Relaxed crystal structures

Cd4BeS5 (I-4), relaxed in r2SCAN+rVV10:
{"group": "I-4", "cell": {"a": 8.882, "c": 5.668}, "sites": [["Cd", "8g", 0.1045, 0.29, 0.5], ["Be", "2a", 0, 0, 0], ["S", "2c", 0, 0.5, 0.25], ["S", "8g", 0.0836, 0.8217, 0.7865]]}

Cd4TeSeS2 (I-42m), relaxed in r2SCAN+rVV10:
{"group": "I-42m", "cell": {"a": 6.09, "c": 12.104}, "sites": [["Cd", "8i", 0.2392, 0.2392, 0.3644], ["Te", "2a", 0, 0, 0], ["Se", "2b", 0, 0, 0.5], ["S", "4d", 0, 0.5, 0.25]]}

Cd4TeSeS2 (I-4), relaxed in r2SCAN+rVV10:
{"group": "I-4", "cell": {"a": 6.086, "c": 12.105}, "sites": [["Cd", "8g", 0.2755, 0.2607, 0.6296], ["Te", "2b", 0, 0, 0.5], ["Se", "2d", 0, 0.5, 0.75], ["S", "2a", 0, 0, 0], ["S", "2c", 0, 0.5, 0.25]]}
